Relaxed structures: Al0.9375Ga0.0625As0.1875Sb0.8125/Al0.75Ga0.25Sb on GaSb(001)

Each layer is strained to the substrate's lattice, and an alloy is one quasirandom cell.

Bulk Al0.9375Ga0.0625As0.1875Sb0.8125, strained in its (001) plane (15 Al, 3 As, 1 Ga and 13 Sb atoms), relaxed in r2SCAN+rVV10:
32
Lattice="8.6394 0 0 0 8.6394 0 0 0 12.0514" pbc="T T T"
Al 0.017 4.325 0.72
Ga 4.29 4.417 0.651
Al 4.22 8.542 0.747
Al 0.11 8.63 0.837
Sb 2.179 4.335 2.236
Sb 6.452 4.338 2.225
As 2.186 8.62 2.223
Sb 6.463 8.624 2.219
Al 2.18 2.049 3.65
Al 2.165 6.588 3.672
Al 6.463 2.138 3.763
Al 6.477 6.503 3.789
Sb 0.04 2.122 5.27
Sb 4.281 2.118 5.272
Sb 0.041 6.516 5.27
Sb 4.281 6.519 5.273
Al 0.023 4.335 6.779
Al 4.298 4.319 6.754
Al 0.111 8.621 6.893
Al 4.213 8.638 6.872
Sb 2.177 4.337 8.325
Sb 6.462 4.347 8.315
As 2.181 8.614 8.323
Sb 6.464 8.62 8.309
Al 2.171 2.053 9.708
Al 6.477 2.146 9.82
Al 2.259 6.578 9.802
Al 6.362 6.506 9.91
Sb 0.042 2.119 11.297
Sb 4.286 2.136 11.307
Sb 0.027 6.518 11.287
As 4.275 6.519 11.304

A superlattice of the two layers (41 Al, 4 As, 7 Ga and 44 Sb atoms), relaxed in r2SCAN:
96
Lattice="8.6394 0 0 0 8.6394 0 0 0 36.6671" pbc="T T T"
Ga 4.322 4.323 0.709
Al 8.635 4.316 0.704
Al 0.111 0.001 0.778
Al 4.214 0 0.787
As 2.156 0.004 2.22
Sb 6.486 0.004 2.213
Sb 2.163 4.315 2.227
Sb 6.476 4.316 2.267
Al 2.162 6.586 3.648
Al 2.153 2.052 3.668
Al 6.488 2.128 3.795
Al 6.482 6.511 3.778
Sb 0.043 2.12 5.309
Sb 4.278 2.115 5.264
Sb 0.045 6.52 5.262
Sb 4.279 6.522 5.254
Al 4.298 4.321 6.742
Al 0.024 4.345 6.784
Al 0.114 8.612 6.9
Al 4.211 8.635 6.862
Sb 2.182 4.34 8.32
Sb 6.459 4.349 8.31
As 2.185 8.611 8.317
Sb 6.461 8.617 8.303
Al 2.173 2.05 9.697
Al 6.477 2.144 9.811
Al 2.261 6.58 9.794
Al 6.36 6.506 9.904
Sb 0.045 2.113 11.288
Sb 4.284 2.133 11.296
Sb 0.03 6.522 11.277
As 4.272 6.524 11.291
Al 0.028 4.325 12.75
Ga 4.278 4.422 12.679
Al 4.221 8.54 12.789
Al 0.11 8.628 12.888
Sb 6.449 4.342 14.22
Sb 2.182 4.339 14.281
As 2.192 8.615 14.274
Sb 6.457 8.617 14.27
Al 2.194 2.05 15.691
Al 2.17 6.585 15.732
Al 6.449 2.167 15.767
Al 6.476 6.471 15.813
Sb 0.022 2.145 17.252
Sb 4.3 2.148 17.316
Sb 0.025 6.494 17.307
Sb 4.301 6.49 17.325
Al 0.027 4.307 18.819
Ga 4.293 4.318 18.839
Al -0.001 0.013 18.854
Al 4.322 0.001 18.879
Sb 2.156 0.003 20.413
Sb 6.484 0.004 20.41
Sb 2.163 4.316 20.404
Sb 6.476 4.315 20.353
Al 6.474 2.172 21.94
Al 6.476 6.467 21.933
Al 2.165 2.161 21.957
Al 2.161 6.478 21.953
Sb 4.323 2.163 23.505
Sb 8.635 2.165 23.488
Sb 4.325 6.476 23.501
Sb 8.631 6.474 23.49
Ga 4.324 0.001 25.037
Al 8.634 0.003 25.034
Ga 4.322 4.319 25.041
Al 8.636 4.317 25.038
Sb 2.168 -0.001 26.576
Sb 6.469 0.007 26.585
Sb 2.166 4.321 26.573
Sb 6.471 4.315 26.582
Al 2.166 2.165 28.122
Ga 6.468 2.164 28.122
Al 2.167 6.476 28.126
Al 6.47 6.478 28.127
Sb 4.327 2.169 29.675
Sb 8.628 2.162 29.655
Sb 4.321 6.47 29.684
Sb 8.636 6.478 29.667
Al 4.323 0.001 31.216
Al 8.636 0.004 31.209
Ga 4.33 4.317 31.226
Al 8.625 4.317 31.216
Sb 2.163 4.315 32.743
Sb 2.16 0.005 32.755
Sb 6.479 0.002 32.762
Sb 6.473 4.318 32.795
Al 6.474 2.139 34.337
Al 2.166 2.167 34.302
Al 2.159 6.473 34.291
Al 6.481 6.5 34.33
Sb 0.018 2.139 35.858
Sb 4.303 2.146 35.876
Sb 0.019 6.497 35.861
Sb 4.302 6.496 35.866
